Relaxed point defects in AgCuHgGeTe4 (I-4)

Each is one defect in a periodic cell, named by the atoms that it adds and removes. Nearby atoms may have rearranged, and its site needn't be the most stable one. Unless it was free, the lattice is the bulk crystal's, which may come from another functional.

One interstitial H atom (Ag6Cu6Ge6HHg6Te24, charge +1), loosely relaxed in r2SCAN:
49
Lattice="-9.488 3.1627 -6.0769 -3.1627 9.488 6.0769 3.1627 9.488 -6.0769" pbc="T T T"
Hg -6.383 9.504 -9.081
Ge -3.192 12.638 -9.125
Hg -6.338 15.81 -9.114
Te -7.959 7.734 -7.495
Te -4.767 11.263 -7.511
Te -8.006 14.064 -7.543
Cu -6.393 6.326 -6.079
Ag -3.235 9.48 -6.07
Cu -6.447 12.631 -6.146
Te -5.174 14.411 -4.775
Te 1.393 7.886 -4.689
Te -1.341 10.947 -4.706
Te -7.792 17.424 -4.67
Te -7.752 4.715 -4.634
Te -4.952 7.88 -4.643
Te -7.746 11.033 -4.64
H -4.398 13.464 -3.597
Ge 0.012 9.398 -3.064
Ge -6.322 9.467 -3.07
Hg -3.196 6.301 -2.997
Hg -9.502 12.66 -3.045
Ge -6.467 15.929 -2.988
Hg -2.656 12.228 -2.628
Te -1.572 1.771 -1.448
Te -4.81 4.548 -1.414
Te -7.914 8.11 -1.45
Te -1.591 8.077 -1.435
Te -11.111 10.898 -1.449
Te -4.82 10.909 -1.396
Te -7.943 14.427 -1.417
Te -1.584 14.491 -1.414
Te -4.793 17.25 -1.449
Ag -0.01 0.012 -0.005
Cu -3.197 3.157 -0.043
Ag -0.04 6.322 0.026
Ag -6.326 6.359 -0.007
Cu -9.536 9.497 -0.042
Cu -3.206 9.489 -0.04
Ag -0.061 12.658 0.018
Cu -3.271 15.83 0
Ag -6.378 12.688 0.058
Te -1.801 4.726 1.42
Te -4.57 7.889 1.431
Te -8.14 11.071 1.419
Te -1.804 11.064 1.43
Te -4.586 14.207 1.452
Ge -3.151 6.323 2.999
Hg -6.328 9.528 3.021
Ge -3.168 12.65 3.028

One interstitial H atom (Ag6Cu6Ge6HHg6Te24, charge -1), loosely relaxed in r2SCAN:
49
Lattice="-9.488 3.1627 -6.0769 -3.1627 9.488 6.0769 3.1627 9.488 -6.0769" pbc="T T T"
Hg -6.305 9.495 -9.112
Te -7.87 14.079 -7.582
Te -7.866 7.756 -7.463
Te -4.69 11.255 -7.52
Cu -6.313 12.674 -6.156
Ag -3.112 9.482 -6.076
Ag -9.414 9.576 -6.072
Cu -6.284 6.357 -6.04
Ag -9.362 15.692 -5.929
Te 1.414 7.912 -4.662
Te -1.318 11.066 -4.708
Te -4.946 14.333 -4.742
Te -7.679 4.737 -4.625
Te -4.892 7.963 -4.599
Te -7.659 11.117 -4.623
Te -7.669 17.397 -4.634
Hg -3.217 12.641 -3.286
Hg -9.507 6.438 -3.145
Ge 0.028 9.498 -3.063
Ge -6.276 3.177 -3.028
Ge -6.31 9.525 -3.022
Ge -6.279 15.839 -3.019
Hg -3.241 6.385 -2.854
Ge -0.139 15.696 -2.908
Hg -9.388 12.615 -2.844
Te -7.897 8.129 -1.46
Te -4.749 10.959 -1.477
Te -1.517 1.781 -1.416
Te -1.532 8.168 -1.401
Te -11.079 10.887 -1.446
Te -7.797 14.458 -1.361
Te -4.682 17.244 -1.448
Te -4.812 4.577 -1.317
Te -1.946 13.966 -1.099
H -2.953 12.809 -0.287
Cu -3.091 3.22 -0.03
Cu -9.493 9.529 -0.025
Cu -3.13 9.624 -0.046
Ag -12.597 12.648 0.016
Ag -6.28 6.496 0.066
Ag -6.256 12.658 0.115
Cu -3.269 15.82 0.108
Te -1.747 4.872 1.387
Te -4.41 7.948 1.412
Te -8.064 11.071 1.461
Te -1.703 11.018 1.595
Te -4.643 14.283 1.645
Hg -6.188 9.475 2.973
Ge -3.11 12.674 3.087

One interstitial H atom (Ag6Cu6Ge6HHg6Te24, charge -3), loosely relaxed in r2SCAN:
49
Lattice="-9.488 3.1627 -6.0769 -3.1627 9.488 6.0769 3.1627 9.488 -6.0769" pbc="T T T"
Hg -6.361 9.431 -9.221
Te -4.743 11.22 -7.582
Te -7.897 14.043 -7.613
Te -7.828 7.784 -7.428
Cu -6.3 12.681 -6.165
Ag -3.124 9.511 -6.096
Cu -6.262 6.35 -6.027
Ag -9.385 9.587 -6.026
Ag -9.366 15.682 -5.966
Te 1.47 7.884 -4.742
Te -1.34 11.12 -4.729
Te -4.896 14.294 -4.747
Te -7.706 17.43 -4.696
Te -7.677 4.742 -4.615
Te -4.849 7.946 -4.582
Te -7.657 11.168 -4.595
Hg -3.249 12.579 -3.292
Hg -9.53 6.399 -3.11
Ge 0.004 9.45 -3.133
Ge -6.327 15.808 -3.072
Ge -6.284 3.176 -3.002
Ge -6.291 9.53 -3.047
Ge -0.15 15.687 -2.882
Hg -3.242 6.423 -2.822
Hg -9.34 12.63 -2.821
Te -7.894 8.119 -1.473
Te -11.069 10.899 -1.457
Te -4.721 17.242 -1.491
Te -1.52 1.815 -1.43
Te -1.514 8.157 -1.369
Te -4.758 10.939 -1.421
Te -4.813 4.611 -1.295
Te -7.774 14.43 -1.309
Te -2.012 13.928 -1.07
H -2.999 12.785 -0.229
Cu -9.482 9.527 -0.062
Cu -3.079 3.255 -0.044
Cu -3.09 9.628 -0.008
Ag -12.586 12.692 -0.036
Ag -6.286 6.529 0.092
Cu -3.313 15.843 0.096
Ag -6.232 12.654 0.203
Te -1.734 4.879 1.413
Te -4.406 7.962 1.447
Te -8.084 11.058 1.477
Te -1.582 10.94 1.602
Te -4.71 14.39 1.67
Hg -6.188 9.483 3.033
Ge -3.063 12.704 3.009

One interstitial H atom (Ag6Cu6Ge6HHg6Te24, charge -2, atomic moments summing to 0.6 μB), loosely relaxed in r2SCAN:
49
Lattice="-9.488 3.1627 -6.0769 -3.1627 9.488 6.0769 3.1627 9.488 -6.0769" pbc="T T T"
Hg -6.328 9.467 -9.152
Te -7.884 14.064 -7.593
Te -4.708 11.236 -7.538
Te -7.857 7.766 -7.44
Cu -6.304 12.681 -6.157
Ag -3.115 9.484 -6.075
Ag -9.407 9.586 -6.051
Cu -6.282 6.351 -6.028
Ag -9.36 15.699 -5.942
Te 1.445 7.898 -4.689
Te -1.324 11.085 -4.719
Te -4.922 14.321 -4.744
Te -7.684 17.417 -4.652
Te -7.684 4.735 -4.612
Te -4.88 7.954 -4.59
Te -7.658 11.143 -4.611
Hg -3.228 12.613 -3.304
Hg -9.52 6.426 -3.127
Ge 0.018 9.475 -3.092
Ge -6.282 3.172 -3.015
Ge -6.301 9.532 -3.033
Ge -6.299 15.827 -3.036
Hg -3.246 6.394 -2.858
Hg -9.372 12.624 -2.853
Ge -0.145 15.699 -2.896
Te -7.895 8.126 -1.465
Te -4.748 10.95 -1.452
Te -4.693 17.239 -1.461
Te -1.52 1.79 -1.422
Te -1.527 8.161 -1.391
Te -11.071 10.894 -1.449
Te -4.816 4.588 -1.308
Te -7.795 14.448 -1.338
Te -1.977 13.947 -1.094
H -2.97 12.798 -0.268
Cu -3.087 3.232 -0.04
Cu -9.486 9.527 -0.04
Cu -3.1 9.63 -0.028
Ag -12.592 12.665 -0.006
Ag -6.279 6.512 0.073
Ag -6.248 12.658 0.14
Cu -3.279 15.826 0.111
Te -1.747 4.874 1.398
Te -4.408 7.959 1.423
Te -8.072 11.068 1.466
Te -1.641 10.986 1.597
Te -4.678 14.329 1.651
Hg -6.191 9.478 2.994
Ge -3.093 12.686 3.052

One interstitial Na atom (Ag12Cu12Ge12Hg12NaTe48, charge +1), relaxed in r2SCAN:
97
Lattice="-9.488 -9.488 -6.0769 9.488 -9.488 -6.0769 6.3253 -6.3253 12.1538" pbc="T T T"
Te 1.763 -17.423 -10.732
Hg -0.012 -15.827 -9.13
Te -4.733 -14.055 -7.499
Te 1.592 -14.059 -7.522
Te 1.724 -20.258 -7.363
Ag 3.156 -15.819 -6.108
Cu -0.005 -12.674 -6.088
Cu 6.286 -12.648 -6.134
Ag -3.173 -9.515 -6.091
Ag 3.14 -9.488 -6.064
Cu -0.021 -18.944 -6.019
Te -1.392 -14.265 -4.654
Te 1.376 -11.062 -4.67
Te 4.941 -7.951 -4.655
Te -1.379 -7.949 -4.688
Te 4.961 -20.566 -4.64
Te 1.399 -17.351 -4.627
Te 4.894 -14.264 -4.609
Te -4.945 -11.06 -4.645
Te 7.721 -11.045 -4.643
Na 8.069 -14.188 -4.542
Hg -3.227 -6.421 -3.173
Hg 3.114 -19.04 -3.075
Hg -3.151 -12.664 -3.063
Ge -0.012 -9.511 -3.058
Hg 3.194 -6.296 -3.091
Ge 6.224 -15.901 -2.95
Ge -0.003 -15.804 -3.024
Hg 3.108 -12.611 -3.017
Ge -6.29 -9.455 -3.049
Ge 6.316 -9.496 -3.018
Hg 9.731 -12.389 -2.942
Te -1.609 -4.578 -1.56
Te 1.648 -8.17 -1.512
Te 4.763 -23.535 -1.444
Te 4.686 -17.29 -1.372
Te -1.567 -17.204 -1.435
Te 1.558 -14.418 -1.417
Te 7.885 -14.429 -1.447
Te -1.57 -10.893 -1.443
Te 4.775 -10.913 -1.42
Te -4.739 -8.085 -1.426
Te 7.885 -8.104 -1.423
Ag 0.061 -6.403 -0.238
Ag 6.337 -19.001 0.042
Cu 3.136 -15.821 0.034
Cu 9.481 -15.814 0.001
Ag 6.342 -12.678 0.022
Ag -0.01 -12.649 0.006
Cu -3.132 -9.479 -0.001
Cu 3.195 -9.527 0.03
Ag 6.323 -6.333 0.003
Cu 3.149 -3.177 0.002
Te 4.535 -20.552 1.436
Te 1.745 -17.43 1.441
Te 8.105 -17.42 1.438
Te -1.782 -14.211 1.42
Te 4.545 -14.22 1.439
Te 10.873 -14.222 1.435
Te 1.77 -11.102 1.435
Te 8.096 -11.096 1.445
Te -1.765 -7.874 1.449
Te 4.551 -7.888 1.433
Te 1.742 -4.775 1.428
Ge 3.147 -18.988 3.043
Ge 9.49 -18.99 3.041
Hg -0.001 -15.793 3.02
Hg 6.312 -15.835 3.032
Hg 12.669 -15.818 3.013
Ge -3.152 -12.651 3.044
Ge 3.164 -12.657 3.049
Ge 9.485 -12.665 3.049
Hg 0.027 -9.516 3.049
Hg 6.328 -9.492 3.037
Ge 3.152 -6.342 3.044
Te 4.717 -17.603 4.639
Te 11.034 -17.56 4.632
Te 1.601 -14.053 4.646
Te 7.916 -14.058 4.638
Te 4.723 -11.252 4.645
Te 4.719 -4.933 4.625
Te -1.599 -11.255 4.65
Te 11.04 -11.279 4.659
Te 1.593 -7.722 4.656
Cu -0.005 -12.665 6.068
Cu 6.331 -12.651 6.061
Cu 12.655 -12.67 6.076
Ag 3.161 -9.487 6.077
Ag 9.481 -9.488 6.062
Cu 6.319 -6.324 6.066
Ag 3.211 -3.213 6.148
Te 1.38 -11.047 7.481
Te 7.717 -11.049 7.492
Te 4.939 -7.929 7.495
Ge 6.348 -9.472 9.097
Te 7.9 -8.093 10.713
Ag 6.325 -6.332 12.124

One interstitial F atom (Ag6Cu6FGe6Hg6Te24, charge +1), relaxed in r2SCAN:
49
Lattice="-9.488 3.1627 -6.0769 -3.1627 9.488 6.0769 3.1627 9.488 -6.0769" pbc="T T T"
Hg -6.213 9.336 -9.194
Ge -3.193 12.645 -9.131
Hg -6.354 15.746 -9.131
Te -4.808 11.255 -7.588
Te -8.112 14.081 -7.595
Te -7.934 7.774 -7.51
Cu -6.583 12.516 -6.325
Ag -9.491 3.191 -6.068
Cu -6.361 6.38 -6.096
Ag -9.484 9.54 -6.037
Ag -3.334 9.642 -5.956
Cu -6.392 18.944 -6.042
F -5.705 14.232 -5.469
Te -1.216 10.957 -4.789
Te -7.708 4.737 -4.665
Te 1.479 7.825 -4.686
Te -7.663 17.181 -4.72
Te -4.957 7.918 -4.603
Te -7.721 11.085 -4.595
Te -4.159 14.443 -4.041
Ge 0.027 9.341 -3.111
Hg -3.171 11.802 -3.092
Hg -3.18 6.282 -3.044
Ge -6.41 9.406 -3.006
Hg -9.513 12.664 -2.998
Hg -3.174 19.004 -3
Ge -6.222 15.84 -2.896
Te -1.91 14.5 -1.766
Te -1.533 1.793 -1.457
Te -1.591 8.07 -1.471
Te -4.811 4.57 -1.43
Te -7.985 8.027 -1.404
Te -11.108 10.871 -1.396
Te -7.897 14.446 -1.409
Te -4.934 10.801 -1.283
Te -4.862 17.402 -1.305
Ag -0.212 12.795 -0.191
Cu -3.126 3.249 -0.102
Cu -3.249 15.899 -0.053
Ag -6.168 6.511 -0.024
Cu -3.085 9.561 -0.044
Ag -6.407 12.713 0.1
Te -1.771 4.776 1.423
Te -1.735 11.152 1.425
Te -4.552 14.236 1.42
Te -4.457 8.029 1.465
Te -8.135 11.052 1.454
Ge -3.17 6.356 3.003
Ge -3.147 12.69 3.021

One interstitial F atom (Ag6Cu6FGe6Hg6Te24, atomic moments summing to 0.7 μB), relaxed in r2SCAN:
49
Lattice="-9.488 3.1627 -6.0769 -3.1627 9.488 6.0769 3.1627 9.488 -6.0769" pbc="T T T"
Hg -6.254 9.405 -9.177
Ge -3.192 12.632 -9.132
Hg -6.407 15.714 -9.103
Te -7.94 7.761 -7.512
Te -4.79 11.271 -7.549
Te -8.102 14.045 -7.517
Cu -6.503 12.572 -6.217
Cu -6.362 6.352 -6.113
Cu -6.412 18.979 -6.069
Ag -9.491 9.532 -6.047
Ag -3.317 9.662 -5.874
F -5.627 14.15 -5.291
Te 1.474 7.869 -4.662
Te -1.174 10.992 -4.739
Te -7.792 17.313 -4.74
Te -7.721 4.745 -4.639
Te -4.981 7.892 -4.613
Te -7.714 11.049 -4.597
Te -3.943 14.422 -3.859
Hg -3.475 11.691 -3.419
Hg -3.16 6.24 -3.111
Ge 0.029 9.359 -3.071
Ge -6.474 9.329 -2.979
Hg -9.464 12.724 -3.031
Ge -6.211 15.831 -3.04
Hg -3.248 18.981 -2.952
Te -1.806 14.545 -1.714
Te -1.541 1.795 -1.48
Te -4.79 4.569 -1.459
Te -1.607 8.045 -1.492
Te -7.883 14.465 -1.45
Te -11.07 10.946 -1.438
Te -8.029 7.961 -1.345
Te -4.953 10.731 -1.326
Te -4.915 17.387 -1.299
Ag -0.197 12.806 -0.177
Cu -3.106 3.269 -0.106
Cu -3.097 9.527 -0.059
Cu -3.209 15.956 -0.069
Ag -0.001 0.044 0
Ag -6.157 6.458 -0.005
Ag -6.382 12.714 0.025
Te -1.766 4.789 1.444
Te -8.123 11.071 1.427
Te -1.751 11.14 1.389
Te -4.511 14.232 1.356
Te -4.482 8.046 1.484
Ge -3.145 6.408 3.016
Ge -3.143 12.683 2.998

One interstitial F atom (Ag12Cu12FGe12Hg12Te48, charge -1), loosely relaxed in r2SCAN:
97
Lattice="-9.488 -9.488 -6.0769 9.488 -9.488 -6.0769 6.3253 -6.3253 12.1538" pbc="T T T"
Te 1.766 -17.418 -10.727
Hg -0.024 -15.814 -9.151
Te 1.641 -20.328 -7.492
Te -4.726 -14.036 -7.511
Te 1.586 -14.05 -7.523
Cu 0.006 -18.968 -6.082
Ag 3.095 -15.865 -6.085
Cu 0.009 -12.643 -6.086
Cu 6.257 -12.613 -6.087
Ag -3.172 -9.475 -6.069
Ag 3.152 -9.474 -6.068
Ag 9.463 -9.53 -6.031
Te -1.386 -14.248 -4.656
Te 4.816 -14.213 -4.717
Te 4.947 -7.919 -4.658
Te 4.898 -20.595 -4.602
Te 1.386 -17.41 -4.6
Te 7.716 -11.088 -4.597
Te -4.934 -11.04 -4.643
Te 1.392 -11.046 -4.644
Te -1.391 -7.914 -4.646
F 7.871 -14.426 -4.34
Ge 6.685 -15.491 -3.322
Hg -3.17 -12.668 -3.059
Hg 3.178 -6.326 -3.062
Ge 0.011 -15.804 -3.04
Hg 3.149 -12.663 -3.024
Ge -6.306 -9.46 -3.034
Ge 0.001 -9.482 -3.044
Ge 6.337 -9.486 -3.05
Hg -3.121 -6.285 -3.017
Hg 3.296 -18.84 -2.898
Hg 9.489 -12.7 -2.884
Te 4.911 -17.037 -1.541
Te -1.561 -10.896 -1.45
Te 1.584 -8.096 -1.458
Te 4.793 -23.53 -1.406
Te -1.55 -17.188 -1.423
Te 1.559 -14.428 -1.407
Te 4.762 -10.87 -1.442
Te -4.743 -8.074 -1.436
Te 7.886 -8.088 -1.435
Te -1.556 -4.518 -1.416
Te 7.903 -14.384 -1.243
Ag 6.259 -18.897 -0.077
Cu 3.228 -15.858 -0.062
Cu 3.175 -22.126 -0.007
Ag 0.022 -18.962 0.005
Cu -3.152 -15.802 -0.001
Ag 12.647 -12.651 0.004
Ag 0.002 -12.638 0.017
Cu -3.212 -9.565 -0.021
Cu 3.172 -9.485 -0.002
Ag 0.014 -6.362 -0.016
Ag 6.318 -6.322 0.002
Cu 3.166 -3.172 0.013
Cu 9.534 -15.843 0.067
Ag 6.274 -12.595 0.083
Te 4.564 -20.508 1.412
Te 1.798 -17.396 1.424
Te 8.089 -17.444 1.427
Te -1.76 -14.209 1.441
Te 4.534 -14.226 1.441
Te 1.782 -11.082 1.447
Te -1.744 -8.014 1.369
Te 4.559 -7.885 1.436
Te 10.898 -14.198 1.458
Te 8.104 -11.066 1.452
Te 1.765 -4.757 1.451
Ge 3.168 -18.97 3.04
Ge 9.487 -18.977 3.046
Hg -0.001 -15.846 3.028
Hg 6.34 -15.814 3.018
Hg 12.688 -15.787 3.043
Ge -3.151 -12.646 3.049
Ge 3.162 -6.314 3.033
Ge 3.164 -12.652 3.052
Ge 9.505 -12.629 3.056
Hg -0.012 -9.503 3.053
Hg 6.329 -9.469 3.056
Te 4.724 -17.568 4.645
Te 11.042 -17.533 4.608
Te 1.586 -14.041 4.643
Te 7.926 -14.029 4.641
Te 11.078 -11.229 4.633
Te 1.605 -7.715 4.645
Te 4.723 -4.928 4.648
Te -1.619 -11.25 4.676
Te 4.72 -11.248 4.654
Cu 0.002 -12.65 6.079
Cu 6.334 -12.641 6.076
Ag 3.154 -9.481 6.1
Te 1.391 -11.054 7.52
Te 7.731 -11.035 7.499
Te 4.942 -7.914 7.505
Ge 6.322 -9.489 9.112
Te 7.882 -8.101 10.728

One interstitial Be atom (Ag6BeCu6Ge6Hg6Te24, charge +2), relaxed in r2SCAN:
49
Lattice="-9.488 3.1627 -6.0769 -3.1627 9.488 6.0769 3.1627 9.488 -6.0769" pbc="T T T"
Hg -6.33 9.515 -9.164
Ge -3.358 12.646 -9.181
Te -7.874 7.765 -7.483
Te -4.792 11.248 -7.506
Te -7.906 14.104 -7.52
Cu -6.326 6.288 -6.142
Cu -0.042 12.64 -6.1
Cu -6.356 12.678 -6.116
Ag -9.428 15.876 -6.057
Ag -9.427 9.47 -5.984
Ag -3.2 9.555 -6.04
Te -7.815 4.745 -4.757
Te 1.307 7.876 -4.663
Te -5.023 7.983 -4.7
Te -4.899 14.224 -4.686
Te -7.708 11.1 -4.621
Te -1.418 11.069 -4.643
Te -7.671 17.405 -4.626
Be -3.177 3.134 -3.236
Hg -9.495 6.357 -3.055
Ge 0.039 9.548 -3.066
Ge -6.322 15.76 -3.068
Hg -3.189 6.827 -2.996
Ge -6.336 9.545 -3.016
Hg -9.466 12.646 -2.993
Hg -3.19 12.663 -3.017
Ge 0.028 15.75 -3.025
Hg -3.093 18.445 -3.019
Te -1.698 1.801 -1.69
Te -4.665 4.495 -1.73
Te -7.851 8.065 -1.455
Te -11.09 10.886 -1.427
Te -4.771 10.923 -1.374
Te -7.835 14.371 -1.396
Te -1.582 14.393 -1.424
Te -1.431 8.166 -1.348
Te -4.881 17.169 -1.349
Cu -9.468 9.465 -0.059
Cu -3.231 15.775 -0.057
Ag -6.286 6.33 0.026
Cu -3.106 9.568 -0.035
Ag -0.076 18.889 0.014
Ag -6.325 12.634 0.213
Te -4.409 7.821 1.339
Te -1.784 4.741 1.383
Te -1.671 11.094 1.42
Te -8.08 11.037 1.607
Te -4.593 14.223 1.648
Ge -3 12.638 3.044

One interstitial Be atom (Ag6BeCu6Ge6Hg6Te24), loosely relaxed in r2SCAN:
49
Lattice="-9.488 3.1627 -6.0769 -3.1627 9.488 6.0769 3.1627 9.488 -6.0769" pbc="T T T"
Ge -3.134 12.595 -9.119
Hg -6.357 15.734 -9.045
Hg -6.236 9.482 -8.605
Te -7.948 7.65 -7.367
Te -7.969 14.018 -7.426
Te -4.601 11.305 -7.339
Cu -6.288 6.239 -6.054
Ag -9.499 9.525 -6.026
Cu -6.295 12.716 -6.017
Ag -3.086 9.415 -5.943
Te -8.125 17.789 -4.803
Te -7.664 11.028 -4.651
Te -7.712 4.694 -4.588
Te 1.693 7.824 -4.566
Te -4.947 7.88 -4.606
Te -1.296 11.04 -4.617
Te -4.858 14.253 -4.57
Hg -3.504 12.184 -3.383
Hg -9.305 12.817 -3.11
Ge -6.355 15.951 -3.129
Hg -3.146 6.304 -3.02
Ge -6.383 9.408 -3.005
Ge 0.021 9.406 -3.039
Hg -3.231 18.884 -2.95
Te -1.661 14.424 -1.78
Te -11.011 11.067 -1.626
Te -1.578 1.751 -1.469
Te -4.76 4.564 -1.446
Te -7.972 8.051 -1.38
Te -1.589 8.087 -1.414
Te -4.868 10.822 -1.359
Te -7.783 14.432 -1.403
Te -4.705 17.148 -1.309
Cu -9.566 9.623 -0.151
Cu -3.165 3.175 -0.062
Ag -12.588 12.694 -0.074
Ag -0.131 12.729 -0.108
Ag -6.311 6.33 0.012
Cu -3.187 9.511 -0.01
Cu -2.948 15.81 0.019
Ag -6.293 12.689 0.129
Be -0.795 15.112 0.35
Te -1.736 4.712 1.419
Te -4.554 7.91 1.414
Te -8.089 11.019 1.436
Te -1.769 11.107 1.398
Te -4.458 14.25 1.445
Ge -3.054 6.401 2.933
Ge -3.133 12.637 3.044

One interstitial Be atom (Ag6BeCu6Ge6Hg6Te24, charge +1, atomic moments summing to 0.7 μB), relaxed in r2SCAN:
49
Lattice="-9.488 3.1627 -6.0769 -3.1627 9.488 6.0769 3.1627 9.488 -6.0769" pbc="T T T"
Hg -6.311 9.548 -9.16
Ge -3.375 12.662 -9.248
Te -7.865 7.793 -7.513
Te -4.799 11.255 -7.489
Te -7.899 14.115 -7.512
Cu -6.339 6.315 -6.146
Ag 3.038 9.433 -6.072
Ag -3.177 9.559 -6.057
Cu -6.37 12.682 -6.097
Ag -9.43 9.483 -6.003
Ag -9.43 15.878 -6.042
Te -7.911 4.825 -4.805
Te 1.3 7.872 -4.667
Te -5.012 7.993 -4.697
Te -1.399 11.09 -4.665
Te -4.905 14.226 -4.676
Te -7.727 11.106 -4.596
Te -7.659 17.4 -4.612
Be -3.206 3.114 -3.225
Hg -3.172 18.426 -3.153
Hg -9.487 6.374 -3.063
Ge 0.044 9.562 -3.07
Ge -6.333 9.544 -3.014
Hg -3.171 12.665 -3.03
Ge 0.065 15.745 -3.028
Ge -6.323 15.752 -3.042
Hg -3.239 6.784 -2.937
Hg -9.49 12.626 -2.948
Te -1.711 1.789 -1.719
Te -4.649 4.505 -1.714
Te -7.837 8.06 -1.45
Te -1.441 8.175 -1.366
Te -11.097 10.878 -1.37
Te -4.761 10.932 -1.385
Te -7.85 14.368 -1.369
Te -1.563 14.393 -1.435
Te -4.858 17.144 -1.338
Cu -3.175 3.163 -0.048
Ag -6.272 6.313 0.017
Cu -9.439 9.46 -0.037
Cu -3.113 9.568 -0.033
Cu -3.23 15.731 -0.037
Ag -6.316 12.63 0.227
Te -4.385 7.795 1.337
Te -1.759 4.73 1.385
Te -1.671 11.086 1.438
Te -7.999 10.966 1.618
Te -4.588 14.22 1.656
Ge -3.006 12.637 3.056

One interstitial Zn atom (Ag6Cu6Ge6Hg6Te24Zn, charge +2), relaxed in r2SCAN:
49
Lattice="-9.488 3.1627 -6.0769 -3.1627 9.488 6.0769 3.1627 9.488 -6.0769" pbc="T T T"
Ag -6.318 12.546 -12.071
Hg -6.317 9.493 -9.148
Ge -3.349 12.646 -9.144
Hg -6.379 15.844 -9.132
Te -7.867 7.759 -7.472
Te -4.797 11.243 -7.487
Te -7.922 14.086 -7.521
Cu -6.311 6.289 -6.125
Cu -6.367 12.672 -6.105
Ag -9.449 15.856 -6.063
Ag -9.439 9.473 -6.011
Ag -3.202 9.538 -6.034
Ag -3.191 15.858 -5.987
Te -7.787 4.768 -4.702
Te -4.995 7.953 -4.679
Te -1.402 11.062 -4.658
Te -4.924 14.212 -4.664
Te 1.342 7.878 -4.647
Te -7.709 11.078 -4.626
Te -7.686 17.395 -4.639
Zn -3.17 3.143 -3.204
Ge 0.024 9.528 -3.065
Ge -6.322 15.778 -3.065
Ge 0.01 15.777 -3.051
Hg -3.16 6.684 -3.018
Ge -6.331 9.526 -3.023
Hg -9.454 12.644 -3.009
Hg -3.176 12.649 -3.036
Hg -3.138 18.617 -3.048
Te -4.784 4.561 -1.57
Te -1.566 1.752 -1.538
Te -7.866 8.058 -1.475
Te -11.094 10.887 -1.456
Te -1.564 14.396 -1.45
Te -1.462 8.142 -1.369
Te -4.766 10.911 -1.394
Te -7.842 14.386 -1.407
Te -4.857 17.2 -1.377
Cu -9.504 9.428 -0.108
Cu -3.162 15.836 -0.11
Cu -3.194 3.158 -0.043
Cu -3.115 9.545 -0.041
Ag -6.315 12.642 0.144
Te -1.793 4.759 1.376
Te -4.458 7.864 1.359
Te -1.685 11.074 1.418
Te -8.157 11.031 1.513
Te -4.505 14.248 1.551
Ge -2.99 12.637 3.052

One interstitial Zn atom (Ag6Cu6Ge6Hg6Te24Zn), relaxed in r2SCAN:
49
Lattice="-9.488 3.1627 -6.0769 -3.1627 9.488 6.0769 3.1627 9.488 -6.0769" pbc="T T T"
Ag -6.295 12.674 -11.949
Hg -6.447 9.417 -9.118
Ge -3.166 12.644 -9.082
Te -4.768 11.194 -7.555
Te -7.925 14.053 -7.566
Te -7.828 7.676 -7.354
Ag -3.125 9.415 -6.189
Cu -6.342 12.64 -6.164
Cu -6.051 6.309 -6.053
Cu -6.347 19.012 -6.051
Ag -9.441 9.446 -5.97
Cu -0.001 12.6 -6.025
Te 1.321 7.868 -4.677
Te -4.901 14.193 -4.741
Te -7.777 17.394 -4.706
Te -7.606 4.779 -4.623
Te -1.433 10.997 -4.645
Te -7.686 11.094 -4.614
Te -4.74 7.881 -4.494
Hg -9.801 12.29 -3.304
Ge -6.326 15.793 -3.236
Ge -0.019 9.451 -3.051
Hg -9.449 6.344 -3.025
Ge -6.34 9.516 -3.01
Hg -3.232 12.55 -3.036
Ge -0.06 15.762 -2.984
Hg -3.123 6.338 -2.698
Te -7.954 14.371 -1.724
Te -4.704 17.29 -1.735
Te -7.921 8.136 -1.394
Te -1.69 14.38 -1.434
Te -1.47 1.784 -1.323
Te -4.781 4.51 -1.328
Te -1.495 8.14 -1.3
Te -11.191 10.858 -1.339
Te -4.833 10.93 -1.329
Ag -0.019 12.652 -0.079
Cu -3.355 15.844 -0.087
Ag -6.331 6.374 -0.004
Cu -3.17 9.553 0.042
Ag -6.393 12.828 -0.004
Zn -6.32 15.794 0.004
Te -4.524 7.87 1.429
Te -8.1 11.14 1.412
Te -1.803 4.748 1.477
Te -1.721 11.102 1.469
Te -4.654 14.328 1.561
Hg -6.053 9.795 2.846
Ge -3.071 12.674 3.101

One interstitial Zn atom (Ag6Cu6Ge6Hg6Te24Zn, charge +1, atomic moments summing to 0.7 μB), relaxed in r2SCAN:
49
Lattice="-9.488 3.1627 -6.0769 -3.1627 9.488 6.0769 3.1627 9.488 -6.0769" pbc="T T T"
Ge -3.346 12.666 -9.205
Hg -6.303 9.531 -9.126
Te -7.869 7.781 -7.5
Te -4.797 11.256 -7.475
Te -7.916 14.103 -7.512
Cu -6.34 18.892 -6.169
Cu -6.323 6.319 -6.125
Cu -6.38 12.672 -6.095
Ag -9.454 15.862 -6.052
Ag 3.123 9.408 -6.017
Ag -9.437 9.492 -6.026
Ag -3.181 9.552 -6.048
Ag -3.189 15.854 -5.98
Te -7.865 4.828 -4.755
Te -4.974 7.96 -4.676
Te -1.374 11.079 -4.674
Te -4.934 14.211 -4.656
Te 1.343 7.875 -4.649
Te -7.719 11.085 -4.599
Te -7.688 17.388 -4.612
Zn -3.227 3.121 -3.202
Hg -3.193 18.582 -3.156
Hg -9.52 6.351 -3.072
Ge 0.039 9.538 -3.066
Hg -3.16 12.641 -3.058
Hg -3.204 6.649 -2.951
Ge -6.324 9.517 -3.024
Hg -9.481 12.623 -2.981
Ge -6.327 15.767 -3.04
Ge 0.034 15.765 -3.043
Te -1.586 1.751 -1.57
Te -4.745 4.587 -1.539
Te -7.857 8.052 -1.474
Te -1.565 14.395 -1.453
Te -1.464 8.157 -1.382
Te -11.104 10.875 -1.413
Te -4.746 10.909 -1.412
Te -7.865 14.384 -1.389
Te -4.846 17.185 -1.37
Cu -3.17 15.811 -0.087
Cu -3.149 3.178 -0.039
Cu -3.112 9.547 -0.031
Ag -6.308 12.636 0.122
Te -1.755 4.76 1.399
Te -4.428 7.836 1.363
Te -1.685 11.075 1.435
Te -8.076 10.95 1.49
Te -4.52 14.249 1.559
Ge -3.011 12.645 3.054
